Relaxed point defects in ZrPd6Na (P4/mmm)

Each is one defect in a periodic cell, named by the atoms that it adds and removes. Nearby atoms may have rearranged, and its site needn't be the most stable one. Unless it was free, the lattice is the bulk crystal's, which may come from another functional.

One interstitial He atom (HeNa8Pd48Zr8), relaxed in r2SCAN with the lattice free:
65
Lattice="5.7329 5.7329 7.8164 5.7329 -5.7329 7.8165 22.9315 0 15.6329" pbc="T T T"
Pd 2.887 -0.023 3.886
Pd 4.35 1.404 5.83
Pd 4.349 -1.404 5.858
Pd 7.157 -1.403 5.886
Pd 7.158 1.405 5.858
Zr 5.724 0.03 7.801
Pd 8.62 0.024 7.83
Pd 5.74 2.867 7.794
Zr 5.724 5.704 7.801
He 8.62 -2.866 9.766
Pd 10.193 -1.292 9.766
Pd 10.086 1.447 9.766
Pd 12.905 1.419 9.766
Pd 11.51 -2.866 11.702
Pd 8.62 0.024 11.702
Zr 11.516 0.03 11.732
Pd 14.353 0.015 11.739
Na 8.62 2.867 11.733
Pd 11.501 2.867 11.739
Na 14.353 2.867 11.744
Pd 10.083 -1.403 13.647
Pd 12.891 -1.404 13.675
Pd 15.815 -1.404 13.675
Pd 10.082 1.405 13.675
Pd 12.89 1.404 13.703
Pd 15.816 1.404 13.703
Pd 18.624 1.405 13.675
Na 14.353 -2.866 15.616
Pd 17.233 -2.866 15.61
Pd 14.353 -0.023 15.647
Zr 17.249 -0.029 15.617
Pd 20.086 -0.013 15.61
Na 14.353 2.867 15.579
Pd 17.243 2.867 15.647
Pd 15.819 -1.446 17.583
Pd 18.638 -1.418 17.583
Pd 21.534 -1.418 17.583
Pd 15.926 1.294 17.583
Pd 24.245 1.294 17.583
Pd 18.666 1.401 17.583
Pd 21.506 1.401 17.583
Pd 18.666 4.333 17.583
Zr 22.923 -5.703 19.548
Zr 17.249 -0.029 19.548
Zr 22.923 -0.029 19.548
Na 20.086 2.867 19.55
Pd 22.928 2.867 19.519
Pd 22.938 -2.866 19.555
Pd 20.086 -0.013 19.555
Na 25.819 2.867 19.587
Pd 21.549 -1.403 21.519
Pd 24.357 -1.404 21.491
Pd 21.548 1.405 21.491
Pd 24.356 1.404 21.463
Pd 24.356 4.33 21.463
Na 25.819 -2.866 23.433
Zr 22.982 0.03 23.434
Pd 25.819 0.015 23.427
Na 25.819 2.867 23.422
Pd 28.661 -2.866 23.463
Pd 27.239 -1.4 25.399
Pd 29.978 -1.292 25.399
Pd 27.267 1.419 25.399
Pd 30.086 1.447 25.399
Pd 30.086 4.287 25.399
